Relaxed structures from a DFT study of AlCl3 adsorbed on bare RuO2(110)

They can include metastable forms and reference structures, such as a clean host or a free molecule. Learned potentials proposed many of the starting structures, and made any amorphous part.

A slab (1 Al, 3 Cl, 72 O and 36 Ru atoms, net moment 9.3 μB), relaxed in r2SCAN+rVV10 with the first 36 atoms held:
112
Lattice="11.253 0 0 -4.1649 10.4539 0 0 0 30" pbc="T T F"
O 0 0 5
O 8.683 1.742 5
O 6.114 3.484 5
O 3.544 5.227 5
O 0.975 6.969 5
O -1.594 8.711 5
O 2.367 0.725 6.229
Ru 4.341 0.871 6.229
Ru 9.967 0.871 6.229
O 6.316 1.017 6.229
O -0.202 2.467 6.229
Ru 1.772 2.613 6.229
Ru 7.398 2.613 6.229
O 3.747 2.759 6.229
O 8.481 4.21 6.229
Ru -0.797 4.356 6.229
Ru 4.829 4.356 6.229
O 1.177 4.501 6.229
O 5.911 5.952 6.229
Ru 2.26 6.098 6.229
Ru 7.886 6.098 6.229
O -1.392 6.244 6.229
O 3.342 7.694 6.229
Ru -0.31 7.84 6.229
Ru 5.316 7.84 6.229
O 7.29 7.986 6.229
O 0.773 9.436 6.229
Ru -2.879 9.582 6.229
Ru 2.747 9.582 6.229
O 4.721 9.728 6.229
O 0 0 7.457
O 8.683 1.742 7.457
O 6.114 3.484 7.457
O 3.544 5.227 7.457
O 0.975 6.969 7.457
O -1.594 8.711 7.457
O 4.339 0.874 8.111
O 1.777 2.612 8.111
O -0.792 4.351 8.105
O 7.883 6.092 8.1
O 5.312 7.835 8.1
O 2.741 9.585 8.105
Ru 5.613 0.009 9.342
Ru 0.501 3.475 9.342
Ru 9.17 5.221 9.32
Ru 6.601 6.968 9.327
Ru 4.027 8.709 9.32
Ru 11.248 0.003 9.394
O 1.975 0.146 9.383
O 6.709 1.596 9.389
Ru 3.058 1.743 9.354
Ru 8.687 1.737 9.421
O -0.592 1.889 9.371
O 4.139 3.338 9.384
Ru 6.115 3.483 9.422
O 8.091 3.625 9.389
O 1.57 5.08 9.389
Ru 3.543 5.227 9.422
O 5.519 5.373 9.384
O -1.001 6.816 9.357
Ru 0.969 6.97 9.421
O 2.943 7.116 9.389
O 7.682 8.563 9.372
Ru -1.59 8.707 9.394
O 0.379 8.86 9.371
O 5.108 10.304 9.357
O 4.336 0.876 10.611
O 1.779 2.61 10.611
O -0.796 4.365 10.561
O 7.886 6.094 10.565
O 5.313 7.839 10.565
O 2.755 9.588 10.561
O 11.209 0.011 11.299
O 6.118 3.481 11.344
O 3.54 5.23 11.344
O -1.569 8.674 11.299
O 8.704 1.719 11.36
O 0.945 6.979 11.36
Ru -0.806 4.376 12.412
Ru 7.885 6.08 12.419
Ru 5.301 7.833 12.419
Ru 2.769 9.582 12.412
Ru 4.375 0.878 12.526
O -0.209 2.514 12.549
Ru 1.767 2.647 12.526
O 7.264 7.946 12.529
O 0.818 9.447 12.549
Ru -2.93 9.508 12.474
O 6.335 0.999 12.582
O 3.741 2.75 12.593
O 8.494 4.224 12.612
O 1.154 4.512 12.582
O 5.921 5.966 12.616
O 3.35 7.712 12.613
O 2.362 0.717 12.729
Ru 10.001 0.889 12.676
Ru 7.408 2.608 12.664
Ru 4.823 4.346 12.664
Ru 2.251 6.105 12.664
O -1.416 6.255 12.67
Ru -0.305 7.877 12.676
O 4.74 9.711 12.67
O 0.18 0.05 13.821
O 8.715 1.754 13.774
O 6.12 3.483 13.765
O 3.541 5.231 13.765
O 0.975 7.003 13.774
O -1.615 8.897 13.822
Al 2.007 0.193 14.663
Cl 4.319 0.706 14.904
Cl 1.628 2.53 14.904
Cl -2.62 9.966 16.608

A slab (1 Al, 3 Cl, 72 O and 36 Ru atoms, net moment 9.5 μB), relaxed in r2SCAN+rVV10 with the first 36 atoms held:
112
Lattice="11.253 0 0 -4.1649 10.4539 0 0 0 30" pbc="T T F"
O 0 0 5
O 8.683 1.742 5
O 6.114 3.484 5
O 3.544 5.227 5
O 0.975 6.969 5
O -1.594 8.711 5
O 2.367 0.725 6.229
Ru 4.341 0.871 6.229
Ru 9.967 0.871 6.229
O 6.316 1.017 6.229
O -0.202 2.467 6.229
Ru 1.772 2.613 6.229
Ru 7.398 2.613 6.229
O 3.747 2.759 6.229
O 8.481 4.21 6.229
Ru -0.797 4.356 6.229
Ru 4.829 4.356 6.229
O 1.177 4.501 6.229
O 5.911 5.952 6.229
Ru 2.26 6.098 6.229
Ru 7.886 6.098 6.229
O -1.392 6.244 6.229
O 3.342 7.694 6.229
Ru -0.31 7.84 6.229
Ru 5.316 7.84 6.229
O 7.29 7.986 6.229
O 0.773 9.436 6.229
Ru -2.879 9.582 6.229
Ru 2.747 9.582 6.229
O 4.721 9.728 6.229
O 0 0 7.457
O 8.683 1.742 7.457
O 6.114 3.484 7.457
O 3.544 5.227 7.457
O 0.975 6.969 7.457
O -1.594 8.711 7.457
O 4.341 0.876 8.101
O 1.771 2.617 8.106
O -0.791 4.358 8.111
O 7.898 6.1 8.107
O 5.322 7.85 8.1
O 2.746 9.592 8.098
Ru 5.626 0.005 9.327
Ru 3.056 1.746 9.326
Ru 0.48 3.491 9.346
Ru -2.072 5.228 9.348
Ru 6.614 6.967 9.325
Ru 4.033 8.721 9.316
Ru 0.006 0.004 9.424
O 1.978 0.151 9.373
O 6.71 1.6 9.381
Ru 8.685 1.749 9.42
O -0.595 1.891 9.385
O 4.141 3.341 9.376
Ru 6.117 3.489 9.411
O 8.091 3.637 9.371
O 1.573 5.082 9.38
Ru 3.55 5.23 9.406
O 5.523 5.377 9.363
O -0.993 6.825 9.391
Ru 0.983 6.971 9.403
O 2.958 7.12 9.358
O 7.688 8.569 9.386
Ru -1.592 8.718 9.419
O 0.384 8.862 9.377
O 5.118 10.315 9.394
O 5.312 7.848 10.539
O 4.341 0.877 10.572
O 1.768 2.606 10.576
O -0.799 4.337 10.608
O 7.885 6.091 10.572
O 2.745 9.589 10.568
O 8.686 1.776 11.344
O 6.116 3.499 11.333
O 3.559 5.228 11.326
O 1.031 6.98 11.318
O -1.589 8.75 11.335
O 0.027 0.037 11.37
Ru 4.34 0.893 12.422
Ru 1.773 2.624 12.429
Ru 5.303 7.877 12.384
Ru 2.748 9.611 12.421
Ru -0.795 4.404 12.519
O 5.893 6.004 12.538
Ru 7.855 6.131 12.463
O -1.406 6.283 12.481
O 7.257 8.015 12.489
O 6.302 1.024 12.625
O 3.735 2.754 12.631
O 8.487 4.266 12.601
O 1.194 4.493 12.57
O 3.362 7.737 12.622
Ru -0.265 7.852 12.552
O 0.778 9.475 12.608
Ru -2.892 9.578 12.638
O 4.706 9.747 12.6
O 2.382 0.732 12.674
Ru 9.971 0.911 12.679
O -0.184 2.518 12.661
Ru 7.409 2.654 12.669
Ru 4.838 4.375 12.659
Ru 2.294 6.095 12.658
O 1.032 6.998 13.72
O 11.22 0.002 13.757
O 8.669 1.782 13.788
O 6.115 3.52 13.784
O 3.571 5.237 13.789
O -1.626 8.479 13.903
Cl -0.721 4.922 14.92
Cl 7.596 6.333 14.932
Al -1.589 7.092 15.035
Cl -0.936 7.712 16.916

A slab (1 Al, 3 Cl, 72 O and 36 Ru atoms, net moment 4.5 μB), relaxed in rev-vdW-DF2 with the first 36 atoms held:
112
Lattice="11.316 0 0 -4.1882 10.5124 0 0 0 30.168" pbc="T T F"
O 0 0 5.028
O 8.732 1.752 5.028
O 6.148 3.503 5.028
O 3.564 5.256 5.028
O 0.981 7.008 5.028
O -1.603 8.76 5.028
O 2.38 0.729 6.264
Ru 4.365 0.876 6.264
Ru 10.023 0.876 6.264
O 6.351 1.023 6.264
O -0.203 2.481 6.264
Ru 1.782 2.628 6.264
Ru 7.439 2.628 6.264
O 3.768 2.775 6.264
O 8.528 4.234 6.264
Ru -0.802 4.38 6.264
Ru 4.856 4.38 6.264
O 1.184 4.526 6.264
O 5.944 5.985 6.264
Ru 2.273 6.132 6.264
Ru 7.93 6.132 6.264
O -1.4 6.279 6.264
O 3.361 7.737 6.264
Ru -0.312 7.884 6.264
Ru 5.346 7.884 6.264
O 7.331 8.031 6.264
O 0.777 9.489 6.264
Ru -2.895 9.636 6.264
Ru 2.762 9.636 6.264
O 4.747 9.783 6.264
O 0 0 7.499
O 8.732 1.752 7.499
O 6.148 3.503 7.499
O 3.564 5.256 7.499
O 0.981 7.008 7.499
O -1.603 8.76 7.499
O 4.367 0.872 8.156
O 1.776 2.627 8.16
O -0.812 4.381 8.167
O 7.927 6.127 8.171
O 5.352 7.875 8.166
O 2.763 9.63 8.158
O 1.977 0.137 9.419
O 6.747 1.607 9.426
Ru 3.073 1.748 9.365
O -0.611 1.888 9.434
O 4.162 3.362 9.431
Ru 0.472 3.51 9.38
O 8.124 3.639 9.438
O 1.579 5.112 9.422
Ru 9.214 5.256 9.4
O 5.543 5.389 9.443
O -1.006 6.863 9.422
Ru 0.979 6.999 9.44
Ru 6.651 6.994 9.398
O 2.96 7.143 9.424
O 7.732 8.614 9.426
Ru -1.607 8.755 9.444
Ru 4.056 8.752 9.372
O 0.375 8.891 9.428
O 5.144 10.367 9.423
Ru 1.468 10.504 9.375
Ru 7.125 10.507 9.448
Ru 8.726 1.746 9.456
Ru 6.144 3.498 9.455
Ru 3.559 5.253 9.462
O 4.364 0.864 10.601
O 1.781 2.622 10.58
O -0.812 4.391 10.631
O 5.339 7.869 10.607
O 2.762 9.631 10.601
O 7.939 6.126 10.657
O 8.717 1.736 11.386
O 6.137 3.495 11.387
O 3.556 5.254 11.407
O 0.978 6.981 11.369
O -1.629 8.766 11.373
O 7.112 10.482 11.377
Ru 1.785 2.592 12.45
Ru 4.366 0.869 12.484
O -0.176 2.439 12.544
Ru 5.319 7.86 12.486
Ru 2.771 9.626 12.477
O 2.395 0.723 12.625
O 6.332 0.988 12.631
O 3.745 2.735 12.632
O 8.539 4.236 12.622
Ru -0.794 4.298 12.552
O 1.172 4.459 12.566
O 5.94 5.994 12.621
Ru 7.908 6.106 12.605
Ru -0.271 7.94 12.602
O 7.28 7.989 12.612
O 0.81 9.514 12.567
O 4.731 9.737 12.642
Ru 10.022 0.851 12.686
Ru 7.436 2.63 12.7
Ru 4.849 4.37 12.7
Ru 2.22 6.102 12.697
O 3.329 7.738 12.669
Ru -2.927 9.609 12.686
O -1.376 6.247 12.848
O 3.526 5.221 13.749
O -1.59 8.755 13.734
O 8.727 1.729 13.76
O 6.128 3.48 13.801
O 7.117 10.482 13.796
O 0.802 6.88 13.944
Al -0.821 6.404 14.778
Cl -0.606 4.177 14.988
Cl 8.076 6.259 14.977
Cl -0.548 7.388 16.637

A slab (1 Al, 3 Cl, 72 O and 36 Ru atoms, net moment 6.9 μB), relaxed in vdW-DF2 with the first 36 atoms held:
112
Lattice="11.6063 0 0 -4.2956 10.7821 0 0 0 30.942" pbc="T T F"
O 0 0 5.157
O 8.956 1.797 5.157
O 6.306 3.593 5.157
O 3.655 5.391 5.157
O 1.006 7.188 5.157
O -1.644 8.985 5.157
O 2.441 0.748 6.425
Ru 4.477 0.898 6.425
Ru 10.28 0.898 6.425
O 6.514 1.049 6.425
O -0.208 2.545 6.425
Ru 1.828 2.695 6.425
Ru 7.63 2.695 6.425
O 3.865 2.846 6.425
O 8.747 4.342 6.425
Ru -0.822 4.493 6.425
Ru 4.981 4.493 6.425
O 1.214 4.642 6.425
O 6.097 6.139 6.425
Ru 2.331 6.29 6.425
Ru 8.134 6.29 6.425
O -1.436 6.44 6.425
O 3.447 7.936 6.425
Ru -0.32 8.086 6.425
Ru 5.483 8.086 6.425
O 7.519 8.237 6.425
O 0.797 9.732 6.425
Ru -2.969 9.883 6.425
Ru 2.833 9.883 6.425
O 4.869 10.034 6.425
O 0 0 7.691
O 8.956 1.797 7.691
O 6.306 3.593 7.691
O 3.655 5.391 7.691
O 1.006 7.188 7.691
O -1.644 8.985 7.691
O 4.475 0.889 8.365
O 1.819 2.695 8.369
O -0.834 4.493 8.381
O 8.131 6.282 8.388
O 5.486 8.071 8.377
O 2.829 9.873 8.367
Ru 3.148 1.793 9.608
Ru 0.483 3.604 9.627
Ru 4.159 8.974 9.615
Ru 1.503 10.771 9.62
O 2.026 0.143 9.664
O 6.917 1.641 9.66
Ru 8.949 1.789 9.695
O -0.627 1.942 9.678
O 4.268 3.442 9.663
Ru 6.302 3.585 9.695
O 8.335 3.736 9.684
O 1.615 5.242 9.666
Ru 3.652 5.384 9.697
Ru 9.446 5.393 9.661
O 5.693 5.527 9.69
O -1.035 7.035 9.665
Ru 1 7.178 9.695
Ru 6.829 7.17 9.654
O 3.036 7.327 9.677
O 7.926 8.831 9.664
Ru -1.654 8.977 9.684
O 0.383 9.12 9.678
O 5.271 10.628 9.657
Ru 7.304 10.777 9.69
O 4.475 0.888 10.879
O 1.826 2.692 10.861
O -0.834 4.517 10.926
O 5.482 8.079 10.885
O 2.832 9.875 10.883
O 8.169 6.301 10.972
O 8.933 1.769 11.671
O 6.292 3.563 11.668
O 3.641 5.367 11.681
O 0.976 7.157 11.681
O -1.681 8.968 11.655
O 7.284 10.74 11.66
Ru 4.468 0.887 12.806
Ru 1.82 2.657 12.771
Ru 5.451 8.052 12.799
Ru 2.834 9.861 12.805
O 2.444 0.749 12.944
O -0.197 2.497 12.867
Ru -0.831 4.398 12.883
O 1.2 4.569 12.921
O 6.071 6.13 12.891
Ru -0.304 8.164 12.93
O 0.819 9.753 12.888
Ru 10.261 0.868 13.021
O 6.488 1 12.974
Ru 7.623 2.679 13.027
O 3.832 2.797 12.963
O 8.75 4.327 12.958
Ru 4.97 4.465 13.016
Ru 2.308 6.237 13.012
Ru 8.078 6.248 13.011
O 3.418 7.922 12.974
O 7.453 8.191 12.988
Ru -3.018 9.861 13.023
O 4.84 9.977 12.988
O -1.419 6.413 13.413
O 8.948 1.765 14.139
O 6.28 3.55 14.129
O 3.635 5.348 14.114
O -1.639 9.051 14.077
O 7.301 10.778 14.152
O 0.906 7.096 14.309
Al -0.576 6.472 15.144
Cl -0.608 4.269 15.44
Cl 7.85 6.187 15.36
Cl -0.887 7.542 16.936

A slab (72 O and 36 Ru atoms, net moment 7.8 μB), relaxed in vdW-DF2 with the first 36 atoms held:
108
Lattice="11.6063 0 0 -4.2956 10.7821 0 0 0 30.942" pbc="T T F"
O 0 0 5.157
O 8.956 1.797 5.157
O 6.306 3.593 5.157
O 3.655 5.391 5.157
O 1.006 7.188 5.157
O -1.644 8.985 5.157
O 2.441 0.748 6.425
Ru 4.477 0.898 6.425
Ru 10.28 0.898 6.425
O 6.514 1.049 6.425
O -0.208 2.545 6.425
Ru 1.828 2.695 6.425
Ru 7.63 2.695 6.425
O 3.865 2.846 6.425
O 8.747 4.342 6.425
Ru -0.822 4.493 6.425
Ru 4.981 4.493 6.425
O 1.214 4.642 6.425
O 6.097 6.139 6.425
Ru 2.331 6.29 6.425
Ru 8.134 6.29 6.425
O -1.436 6.44 6.425
O 3.447 7.936 6.425
Ru -0.32 8.086 6.425
Ru 5.483 8.086 6.425
O 7.519 8.237 6.425
O 0.797 9.732 6.425
Ru -2.969 9.883 6.425
Ru 2.833 9.883 6.425
O 4.869 10.034 6.425
O 0 0 7.691
O 8.956 1.797 7.691
O 6.306 3.593 7.691
O 3.655 5.391 7.691
O 1.006 7.188 7.691
O -1.644 8.985 7.691
O 4.477 0.897 8.368
O 1.827 2.694 8.368
O -0.823 4.491 8.368
O 8.133 6.288 8.368
O 5.482 8.085 8.368
O 2.832 9.882 8.368
Ru 3.152 1.795 9.62
Ru 0.502 3.592 9.62
Ru 9.457 5.389 9.62
Ru 6.807 7.186 9.62
Ru 4.157 8.983 9.62
Ru 1.506 10.78 9.62
O 2.032 0.144 9.674
O 6.922 1.649 9.673
Ru 8.955 1.795 9.701
O -0.618 1.941 9.674
O 4.271 3.446 9.673
Ru 6.305 3.592 9.701
O 8.338 3.738 9.674
O 1.621 5.243 9.673
Ru 3.654 5.389 9.701
O 5.688 5.534 9.674
O -1.029 7.04 9.673
Ru 1.004 7.186 9.701
O 3.038 7.332 9.674
O 7.927 8.837 9.673
Ru -1.646 8.983 9.701
O 0.387 9.129 9.674
O 5.276 10.634 9.673
Ru 7.31 10.78 9.701
O 4.477 0.896 10.886
O 1.826 2.693 10.886
O -0.824 4.489 10.886
O 8.132 6.287 10.886
O 5.482 8.084 10.886
O 2.831 9.881 10.887
O 8.954 1.794 11.68
O 6.304 3.591 11.68
O 3.654 5.388 11.68
O 1.004 7.185 11.68
O -1.647 8.982 11.68
O 7.309 10.779 11.68
Ru 4.476 0.895 12.806
Ru 1.826 2.692 12.806
Ru -0.824 4.489 12.806
Ru 8.132 6.286 12.806
Ru 5.481 8.083 12.806
Ru 2.831 9.88 12.806
O 2.457 0.769 12.972
Ru 10.279 0.895 13.037
O 6.496 1.02 12.971
O -0.193 2.567 12.972
Ru 7.629 2.691 13.037
O 3.845 2.818 12.971
O 8.763 4.364 12.972
Ru 4.979 4.489 13.035
O 1.195 4.614 12.971
O 6.112 6.16 12.971
Ru 2.328 6.286 13.037
O -1.455 6.412 12.972
O 3.462 7.957 12.973
Ru -0.322 8.083 13.037
O 7.501 8.208 12.97
O 0.811 9.755 12.973
Ru -2.973 9.88 13.035
O 4.85 10.005 12.972
O 8.955 1.793 14.155
O 6.304 3.59 14.152
O 3.653 5.387 14.153
O 1.003 7.183 14.155
O -1.647 8.98 14.152
O 7.308 10.779 14.153
